Relaxed structures: amorphous La60Si17Hf14Al9 oxide

A learned potential made each cell by melting and quenching, and DFT then relaxed it at 0 K.

A cell of the glass, with its volume free (Al3Hf5La23O63Si7), relaxed in r2SCAN+rVV10:
101
Lattice="11.3921 0 0 0 11.3921 0 0 0 11.3921" pbc="T T T"
Hf 8.811 6.914 0.079
O 1.008 1.746 0.177
O 9.715 5.076 0.306
La 3.259 0.119 0.406
O 9.623 1.834 0.61
O 6.992 6.618 1.021
La 10.103 9.927 1.029
La 7.207 0.781 1.099
La 5.771 4.485 1.077
Si 11.118 1.704 1.216
O 4.262 2.509 1.154
Si 5.932 7.888 1.227
O 6.563 9.369 1.184
O 0.849 5.78 1.34
La 2.704 7.487 1.367
O 3.488 9.697 1.622
O 9.406 7.697 1.837
La 2.087 3.862 2.042
O 11.268 0.34 2.089
O 0.756 8.943 2.056
O 3.8 5.413 2.152
O 11.252 2.932 2.29
O 7.006 2.831 2.426
O 8.634 10.971 2.543
Si 4.274 1.815 2.627
O 5.238 0.536 2.672
O 2.7 1.243 2.717
La 10.316 5.18 2.727
O 5.197 7.652 2.664
Si 1.168 8.88 3.613
La 4.596 9.749 3.735
La 9.784 1.219 3.838
O 4.293 2.984 3.751
O 2.212 7.62 3.807
Si 7.21 3.39 3.919
O 0.867 4.834 4.142
O 6.576 4.882 4.099
La 8.682 8.57 4.104
Al 2.081 0.538 4.219
O 8.827 3.565 4.198
O 1.979 10.178 4.224
La 4.365 5.953 4.371
O 9.706 6.404 4.596
O 11.282 8.693 4.624
O 0.596 1.107 4.877
O 6.663 2.288 5.047
O 9.231 10.478 5.213
O 3.542 0.584 5.269
O 6.377 9.932 5.343
O 4.662 7.892 5.413
La 0.539 6.45 5.644
Hf 4.667 2.261 5.661
La 8.403 5.153 6.131
O 9.722 1.549 6.231
O 7.878 7.571 6.235
O 4.823 4.249 6.294
La 11.184 10.564 6.32
O 2.713 2.953 6.431
La 7.628 0.275 6.556
La 0.182 2.792 6.684
O 2.666 5.753 6.74
Hf 6.036 8.448 6.753
Si 3.356 4.332 7.018
O 10.538 4.963 6.957
O 5.245 1.218 7.305
O 1.151 0.554 7.689
O 0.252 8.611 7.835
La 3.441 11.139 7.769
O 7.157 9.66 7.983
O 6.137 6.752 8.086
O 7.329 3.953 8.233
O 4.512 9.019 8.178
O 9.555 10.606 8.174
La 9.043 8.209 8.348
O 3.562 4.176 8.625
O 7.778 1.161 8.809
Al 6.901 5.466 9.016
O 0.779 3.172 9.116
Si 9.045 0.251 9.333
La 4.06 6.684 9.26
O 10.255 1.381 9.382
La 5.658 2.426 9.35
O 8.531 5.928 9.513
Hf 0.827 0.888 9.647
O 2.96 1.627 9.628
Al 2.438 3.304 9.702
Hf 0.801 8.941 9.689
O 2.276 10.451 9.738
La 9.007 3.343 10.068
La 6.184 9.683 10.099
O 5.63 5.075 10.172
O 2.006 7.432 10.285
O 8.025 8.357 10.357
O 10.647 7.786 10.491
O 11.31 10.597 10.475
La 0.432 5.55 10.564
O 5.364 0.361 10.712
O 8.493 10.979 10.707
O 2.445 4.422 11.022
O 7.07 2.871 11.102
O 4.878 7.711 11.331

A cell of the glass, with its volume free (Al4Hf5La22O61Si6), relaxed in r2SCAN+rVV10:
98
Lattice="11.3502 0 0 0 11.3502 0 0 0 11.3502" pbc="T T T"
Hf 5.823 4.003 0.117
La 4.198 7.226 0.224
O 6.656 8.083 0.298
O 9.56 2.961 0.373
O 7.723 5.009 0.446
O 3.17 9.346 0.4
O 4.134 2.995 0.494
La 11.336 1.542 1.001
O 2.144 6.301 1.145
Hf 7.982 6.92 1.121
O 7.649 0.109 1.21
O 1.964 0.247 1.331
O 6.75 2.528 1.304
O 5.409 5.497 1.508
O 1.461 3.299 1.647
O 9.035 8.625 1.788
O 5.173 0.429 2.059
Si 6.675 1.048 2.12
O 11.295 7.263 2.112
La 8.545 3.622 2.368
O 4.589 8.376 2.425
La 3.329 1.98 2.533
La 2.431 9.658 2.637
Si 10.305 8.401 2.785
O 8.298 5.94 2.866
O 11.222 9.758 2.883
La 1.303 5.227 2.954
Al 5.135 5.19 3.201
O 10.608 1.879 3.327
O 3.562 4.469 3.458
O 7.189 1.513 3.613
O 6.394 4.157 3.91
Si 5.243 8.211 3.89
O 2.286 0.078 4.142
O 6.664 8.967 4.103
O 5.481 6.61 4.25
O 9.577 8.033 4.217
O 10.219 4.337 4.319
Si 10.927 2.866 4.562
O 4.396 2.097 4.717
O 3.977 8.76 4.841
O 1.126 3.26 4.9
Al 8.227 8.962 4.899
La 11.198 11.052 4.901
La 7.887 5.735 5.017
O 1.878 6.117 5.056
Hf 6.31 2.515 5.245
O 1.089 8.993 5.515
O 8.982 10.374 5.581
O 10.422 2.063 5.912
La 3.308 4.019 5.854
La 3.679 0.066 5.978
O 8.033 3.464 5.972
Hf 2.571 7.772 5.972
O 7.645 7.987 6.374
La 0.04 5.226 6.496
O 6.009 1.098 6.674
O 5.435 3.915 6.765
O 9.684 6.583 6.801
Al 9.134 2.645 7.048
O 3.65 6.356 7.232
O 5.291 9.843 7.235
O 0.712 11.272 7.208
O 3.057 1.926 7.269
O 1.112 7.034 7.474
La 7.5 10.681 7.482
Si 8.63 7.501 7.612
O 2.846 9.08 7.661
La 0.253 9.137 7.849
O 10.182 3.712 8.008
O 8.571 1.371 8.072
La 0.842 2.055 8.055
O 1.838 4.45 8.068
La 5.686 5.833 8.343
O 9.278 8.799 8.321
Al 2.314 6.136 8.397
Si 4.29 9.369 8.415
La 5.062 2.13 8.618
O 7.878 6.505 8.632
O 4.861 8.14 9.308
O 3.995 10.701 9.347
O 6.814 3.671 9.661
O 7.58 10.469 9.812
La 9.267 4.823 10.038
O 2.196 6.637 10.029
O 1.491 1.889 10.209
O 4.566 5.1 10.177
O 5.898 1.107 10.337
O 0.348 8.765 10.343
La 8.176 1.42 10.451
La 1.914 10.755 10.53
O 10.459 0.103 10.738
O 0.108 5.123 10.775
La 2.294 4.074 10.881
La 9.327 9.462 10.864
O 9.596 6.96 11.175
Hf 0.526 6.957 11.338
La 5.658 10.357 11.314

A cell of the glass, with its volume free (Al3Hf6La23O63Si6), relaxed in r2SCAN+rVV10:
101
Lattice="11.5141 0 0 0 11.5141 0 0 0 11.5141" pbc="T T T"
O 0.595 9.697 0.113
Hf 1.037 2.755 0.306
O 7.777 3.051 0.443
Al 0.254 7.974 0.445
La 6.063 10.065 0.361
La 3.791 1.232 0.474
O 3.432 10.519 0.801
O 4.18 5.577 1.099
O 1.631 7.284 1.245
O 10.229 7.598 1.223
La 10.1 4.899 1.562
La 8.554 1.264 1.718
O 1.704 1.413 1.814
O 0.833 4.111 1.776
O 5.041 2.566 1.854
O 7.17 8.605 1.977
La 1.449 10.551 2.138
O 6.713 11.318 2.204
La 6.026 6.551 2.342
O 8.331 5.866 2.715
O 9.685 3.107 2.913
La 2.314 5.689 2.87
O 10.698 0.394 3.06
Al 7.135 9.919 3.13
Si 5.624 2.899 3.312
O 4.079 7.395 3.409
O 5.893 4.482 3.477
O 7.047 2.132 3.576
La 9.45 7.73 3.585
La 0.312 2.477 3.741
O 0.003 5.978 3.719
O 11.405 9.314 3.663
O 8.667 10.101 3.944
O 2.516 9.502 4.193
O 2.406 3.805 4.373
O 5.875 10.034 4.396
O 4.716 2.4 4.631
La 8.151 4.217 4.562
Si 3.426 8.227 4.598
O 6.951 7.691 4.792
Hf 10.441 10.89 4.754
Al 0.914 8.703 4.99
O 2.186 7.326 5.272
La 6.962 0.53 5.422
Si 3.299 2.888 5.369
O 10.712 3.764 5.494
O 9.252 6.085 5.524
Si 6.079 8.857 5.505
O 11.501 0.933 5.558
Hf 11.189 5.703 5.672
O 2.521 1.534 5.78
O 11.103 7.805 5.827
O 4.509 8.365 5.844
O 0.611 10.081 6.086
O 7.751 2.526 6.245
O 9.067 11.465 6.227
O 6.658 5.163 6.378
O 3.643 3.728 6.737
O 6.815 9.36 6.845
Hf 1.453 0.227 6.967
La 9.975 2.098 7.035
La 7.716 6.924 7.148
La 3.545 6.366 7.439
La 6.012 3.406 7.545
O 5.932 0.755 7.611
O 0.628 5.705 7.555
O 3.277 0.267 8.085
O 0.543 1.525 8.142
La 0.018 8.427 8.12
O 5.623 6.926 8.534
O 9.89 3.871 8.55
O 9.612 6.836 8.591
Si 4.739 0.618 8.701
O 1.044 10.46 8.652
O 2.432 7.769 8.841
La 2.437 2.942 8.893
La 7.82 10.776 8.864
O 9.102 1.327 9.205
O 3.808 4.94 9.242
Hf 10.965 5.36 9.237
O 9.806 9.635 9.312
O 4.623 2.048 9.51
O 7.106 3.774 9.474
O 5.068 11.009 9.83
Si 5.837 7.452 10.05
O 6.978 8.665 9.956
La 2.842 9.786 10.038
La 11.076 0.102 10.115
Hf 8.857 3.137 10.219
O 0.86 4.238 10.226
O 0.089 7.094 10.404
O 1.684 1.134 10.649
O 9.552 5.097 10.811
La 8.943 7.57 10.76
O 4.527 8.081 10.776
La 2.628 6.067 10.919
O 6.576 6.379 11.072
O 7.912 11.181 11.185
La 5.578 4.066 11.259
O 2.982 3.339 11.37
O 10.545 2.293 11.481

A cell of the glass, with its volume free (Al3Hf5La23O63Si7), relaxed in r2SCAN+rVV10:
101
Lattice="11.4857 0 0 0 11.4857 0 0 0 11.4857" pbc="T T T"
La 8.198 7.765 0.047
O 4.226 6.277 0.055
Si 4.322 7.916 0.154
La 1.603 5.595 0.319
O 10.617 7.864 0.475
La 7.48 1.346 0.72
O 5.811 8.34 0.678
O 5.583 11.395 0.664
O 3.103 8.559 1.035
O 10.09 1.893 1.216
La 9.487 4.189 1.19
La 3.477 0.899 1.342
La 5.204 4.422 1.517
O 1.343 11.041 1.601
O 7.405 3.204 1.926
O 2.882 4.816 2.152
O 0.102 5.116 2.2
O 8.056 8.181 2.27
La 6.169 9.827 2.433
O 8.037 11.405 2.481
La 10.8 0.322 2.724
O 4.699 2.34 2.711
La 10.597 7.369 2.717
O 8.839 5.562 2.947
La 2.199 9.504 3.164
O 4.117 10.621 3.24
O 6.065 5.523 3.321
O 1.42 7.169 3.533
Hf 1.539 4.785 3.583
O 10.786 9.668 3.714
O 1.49 2.753 3.834
Hf 7.483 6.934 3.787
Al 7.84 0.224 4.232
La 7.831 3.643 4.314
O 5.904 8.18 4.327
Al 4.975 1.928 4.38
O 9.137 1.353 4.524
O 1.288 0.166 4.552
O 6.174 0.642 4.625
O 9.264 7.53 4.687
Si 1.891 1.633 4.961
O 7.971 10.154 4.998
O 2.837 5.422 5.089
O 3.494 1.548 5.256
O 5.699 3.25 5.361
Hf 9.735 9.348 5.442
O 0.411 5.435 5.499
La 5.074 5.749 5.517
O 2.776 8.913 5.51
O 7.485 5.783 5.574
Hf 1.636 7.155 5.574
O 9.607 3.848 5.684
La 5.038 9.888 5.731
O 0.056 8.247 6.099
O 1.158 2.072 6.36
La 9.722 5.971 6.41
La 10.165 1.887 6.621
O 10.488 10.82 6.671
La 1.29 10.383 6.801
O 5.4 7.466 7.202
O 8.859 8.391 7.248
La 1.792 4.22 7.264
O 4.127 4.49 7.42
O 2.192 6.752 7.569
O 7.847 2.528 7.674
La 5.484 2.679 7.695
O 6.216 10.055 7.668
O 3.488 11.155 7.901
Hf 7.055 8.294 8.038
O 11.088 3.434 8.471
O 11.279 6.025 8.54
Al 0.986 7.331 8.74
O 9.44 0.888 8.795
O 0.473 9.012 8.752
O 1.075 0.347 8.871
La 9.816 10.098 8.931
O 3.187 2.055 9.012
O 8.958 5.072 8.964
Si 2.673 0.456 9.069
Si 8.145 1.851 9.119
La 4.284 6.25 9.052
O 6.256 4.296 9.289
Si 10.556 4.744 9.274
O 6.997 6.742 9.383
O 6.788 1.082 9.607
O 2.622 4.449 9.831
Si 7.488 5.21 9.75
O 7.681 9.288 9.788
La 5.422 10.57 9.902
O 4.328 8.463 10.078
O 1.754 7.258 10.289
O 8.69 2.678 10.421
Si 3.01 2.98 10.415
O 3.102 11.324 10.519
La 11.104 1.659 10.554
O 10.971 4.607 10.819
O 10.697 10.868 10.929
La 1.142 9.534 11.111
O 1.791 2.399 11.311
O 4.345 2.832 11.307
O 7.785 5.363 11.348

A cell of the glass, with its volume free (Al4Hf5La22O61Si6), relaxed in r2SCAN+rVV10:
98
Lattice="11.2615 0 0 0 11.2615 0 0 0 11.2615" pbc="T T T"
O 1.684 0.729 0.036
O 5.032 3.021 0.136
O 7.787 0.029 0.188
O 0.184 5.917 0.152
O 5.397 6.105 0.166
O 7.887 2.774 0.261
La 9.01 4.983 0.276
O 2.668 6.422 0.339
O 7.035 8.703 0.341
O 10.467 0.729 0.393
O 4.792 11.252 0.532
O 1.954 3.614 0.937
Al 4.158 6.84 1.246
La 3.397 1.784 1.337
O 10.413 3.442 1.294
La 10.715 8.07 1.305
O 0.964 9.814 1.279
Hf 8.876 1.444 1.518
Al 0.598 0.274 1.55
O 3.948 8.571 1.587
La 6.072 4.104 1.942
Hf 0.74 4.769 2.065
O 7.748 5.66 2.084
La 6.077 9.922 2.07
O 4.33 5.651 2.556
O 10.422 6.001 2.624
O 8.799 8.467 2.59
O 7.945 0.085 2.77
O 1.974 0.513 2.814
O 10.631 0.76 2.89
O 8.036 2.711 2.971
Al 7.795 7.113 3.056
O 5.108 2.127 3.164
O 1.826 6.129 3.261
La 2.381 9.454 3.304
O 6.287 7.906 3.434
O 0.218 8.654 3.598
O 0.305 3.786 3.741
La 9.593 10.101 4.072
La 9.286 4.129 4.156
O 2.903 3.174 4.278
Hf 3.398 5.49 4.379
O 4.486 9.998 4.401
Si 4.448 2.762 4.516
O 8.254 6.317 4.615
La 7.111 1.189 4.701
La 0.829 1.728 4.653
O 5.124 4.256 4.777
La 0.151 6.776 4.862
O 4.207 7.077 5.258
Hf 5.669 8.57 5.272
O 7.172 10.04 5.264
O 1.443 10.743 5.628
O 4.957 1.831 5.741
O 9.294 0.636 5.815
O 7.893 3.09 5.755
O 9.498 8.282 5.766
O 2.068 5.527 6.01
Si 8.513 7.037 6.062
O 10.686 3.089 6.244
O 1.297 8.239 6.282
La 3.785 11.075 6.61
O 7.124 7.527 6.73
O 9.377 5.896 6.869
Si 0.978 9.728 6.857
La 6.142 4.129 7.028
O 4.844 9.127 7.046
O 2.547 1.999 7.102
Hf 9.16 2.124 7.325
La 8.334 10.114 7.289
La 1.092 4.074 7.513
O 10.773 9.949 7.498
La 3.211 7.396 7.579
O 7.476 1.013 7.853
O 2.043 9.955 8.098
O 8.101 3.7 8.292
O 4.992 5.788 8.286
Si 3.381 2.08 8.512
O 4.764 2.982 8.513
Al 9.148 5.112 8.451
O 10.405 1.345 8.753
O 3.944 0.629 8.989
O 10.602 4.372 9.084
O 1.88 5.885 9.172
O 7.292 9.788 9.334
O 2.354 2.95 9.432
La 6.292 7.452 9.522
O 8.355 6.144 9.611
O 4.106 8.166 9.648
La 11.244 10.555 9.762
La 6.343 1.433 10.058
La 3.933 4.732 10.179
O 1.03 8.193 10.349
La 0.255 2.656 10.616
Si 1.417 6.64 10.554
La 3.208 9.851 10.718
O 9.519 9.331 10.757
Si 7.966 9.786 10.82

A cell of the glass, with its volume free (Al3Hf6La23O63Si6), relaxed in r2SCAN+rVV10:
101
Lattice="11.489 0 0 0 11.489 0 0 0 11.489" pbc="T T T"
O 1.599 10.781 0.006
O 4.554 10.197 0.127
Al 5.489 5.63 0.336
O 2.925 7.883 0.38
La 9.647 5.038 0.479
O 0.672 4.044 0.596
La 9.659 8.824 0.797
O 7.301 0.163 1.025
O 3.62 1.528 1.124
La 6.013 2.001 1.152
O 5.061 4.163 1.223
O 10.366 11.078 1.168
O 7.419 9.145 1.32
La 1.414 6.522 1.401
O 5.306 6.878 1.604
Hf 0.78 10.604 1.815
O 0.334 8.634 1.892
Hf 4.012 8.69 1.855
O 9.812 3.079 1.999
O 0.895 1.24 2.098
O 7.857 5.272 2.17
Al 6.562 10.562 2.31
O 2.515 4.569 2.452
O 2.651 10.095 2.649
O 11.043 5.679 2.924
O 9.387 7.676 2.875
O 5.462 0.484 2.963
La 9.431 0.753 2.964
La 0.563 3.422 3.047
O 5.506 9.284 3.044
O 7.59 2.233 3.138
O 3.027 7.41 3.118
La 7.118 7.532 3.209
La 3.149 0.904 3.321
La 4.443 5.102 3.433
Hf 8.489 4.039 3.528
O 7.803 10.623 3.599
O 11.475 10.836 3.846
Si 10.199 6.699 3.908
O 4.19 2.873 4.422
La 1.739 8.69 4.537
O 10.071 2.989 4.695
O 9.07 5.794 4.717
O 6.863 4.122 4.767
O 1.469 1.9 4.858
O 11.129 7.555 4.941
La 6.194 1.78 4.97
Si 7.859 10.379 5.211
O 2.347 10.927 5.408
Hf 0.481 0.209 5.536
O 8.113 8.781 5.471
O 5.724 6.82 5.639
O 9.109 11.357 5.609
O 3.39 5.564 5.679
O 6.465 10.821 5.953
O 3.537 8.312 6.139
Si 10.692 3.114 6.213
Si 4.212 6.828 6.292
La 2.808 3.325 6.366
O 0.542 4.033 6.359
O 11.029 1.598 6.771
La 7.517 4.697 6.905
O 0.145 10.209 6.904
La 10.074 8.544 6.977
La 4.078 10.695 6.968
O 4.435 1.536 7.099
O 7.162 2.351 7.123
O 9.663 3.775 7.282
La 6.686 8.386 7.477
La 8.868 0.723 7.947
O 4.392 6.657 7.943
O 8.41 9.771 8.208
O 5.448 4.109 8.32
O 11.021 6.83 8.309
O 7.849 6.484 8.461
Hf 5.67 2.112 8.559
O 5.358 9.772 8.619
O 2.594 4.342 8.675
La 0.075 4.602 8.794
Al 4.147 5.159 8.888
O 3.02 10.901 9.088
O 1.566 8.238 9.188
La 0.667 10.686 9.246
O 7.018 0.88 9.423
O 10.391 0.578 9.619
Si 0.135 7.611 9.634
La 3.776 8.359 9.854
O 10.729 8.919 9.992
Si 7.52 6.696 10.07
O 6.394 7.873 10.071
O 10.062 3.674 10.247
O 4.62 1.855 10.282
O 1.766 1.724 10.43
La 6.832 10.284 10.539
O 4.189 5.653 10.575
O 6.949 5.37 10.843
O 0.171 6.459 10.789
Hf 3.277 0.344 10.916
O 8.854 7.064 10.901
La 11.106 1.835 11.403
La 2.883 3.554 11.484
